Relaxed point defects in Mn12Ge5 (R32)

Each is one defect in a periodic cell, named by the atoms that it adds and removes. Nearby atoms may have rearranged, and its site needn't be the most stable one. Unless it was free, the lattice is the bulk crystal's, which may come from another functional.

One Ge vacancy (Ge19Mn48, net moment 57.1 μB), relaxed in r2SCAN:
67
Lattice="0 8.266 5.643 7.1586 -4.133 5.643 7.1586 4.133 -5.643" pbc="T T T"
Mn 7.164 4.13 -3.624
Mn 7.979 2.397 -1.546
Mn 5.256 4.291 -1.546
Mn 8.258 5.702 -1.546
Mn 3.559 2.045 -0.825
Mn 10.773 2.05 -0.825
Mn 7.162 8.295 -0.826
Ge 5.912 2.18 -0.159
Ge 9.479 4.021 -0.159
Ge 6.102 6.19 -0.16
Ge 2.362 -0.002 0.002
Ge 5.988 10.355 0.001
Mn 7.164 4.13 0.754
Mn 11.832 0.405 1.336
Mn 4.772 0.454 1.318
Mn 8.793 1.851 1.302
Mn 1.604 1.951 1.336
Mn 4.376 3.859 1.302
Mn 11.544 3.897 1.318
Mn 8.324 6.68 1.302
Mn 5.178 8.039 1.318
Mn 8.057 10.036 1.336
Ge 7.181 -0.015 2.526
Ge 3.566 6.189 2.525
Ge 10.746 6.218 2.526
Mn 2.75 -0.546 2.749
Mn 6.291 2.618 2.711
Mn 13.421 2.645 2.748
Mn 8.911 4.131 2.711
Mn 6.291 5.644 2.71
Mn 5.322 10.292 2.748
Mn 9.891 -0.592 2.751
Mn 1.712 4.13 2.75
Mn 9.891 8.853 2.751
Ge 3.592 2.058 3.047
Ge 10.744 2.072 3.047
Ge 7.157 8.26 3.047
Mn 8.021 -1.922 4.222
Mn 5.168 0.139 4.226
Mn 8.331 1.665 4.173
Mn 4.446 4.353 4.173
Mn 11.62 4.397 4.225
Mn 1.495 6.415 4.221
Mn 8.716 6.374 4.173
Mn 4.706 7.856 4.224
Mn 11.977 7.898 4.222
Mn 7.164 4.131 4.768
Ge 9.434 -0.101 5.534
Ge 6.098 2.048 5.525
Ge 9.502 4.249 5.525
Ge 2.366 4.281 5.534
Ge 5.892 6.096 5.527
Ge 9.694 8.211 5.535
Ge 5.985 -2.095 5.645
Mn 10.749 2.042 5.561
Mn 3.563 2.07 5.562
Mn 7.181 8.279 5.562
Mn 7.123 -0.01 6.423
Mn 3.599 6.236 6.422
Mn 10.771 6.165 6.422
Mn 8.328 2.522 6.949
Mn 5.189 3.927 6.95
Mn 7.976 5.942 6.949
Mn 6.294 1.544 8.392
Mn 9.841 4.67 8.392
Mn 5.359 6.178 8.393
Ge 7.164 4.131 8.679
